Relaxed crystal structures

MgHf3N (Cmcm), relaxed in r2SCAN:
{"group": "Cmcm", "cell": {"a": 3.264, "b": 11.845, "c": 9.186}, "sites": [["Mg", "4c", 0, 0.254, 0.25], ["Hf", "4c", 0, 0.974, 0.25], ["Hf", "8f", 0, 0.377, 0.5296], ["N", "4a", 0, 0, 0]]}

Hf3CdN (Cmcm), relaxed in r2SCAN:
{"group": "Cmcm", "cell": {"a": 3.309, "b": 11.666, "c": 9.07}, "sites": [["Hf", "4c", 0, 0.0332, 0.25], ["Hf", "8f", 0, 0.3764, 0.0376], ["Cd", "4c", 0, 0.7463, 0.25], ["N", "4a", 0, 0, 0]]}
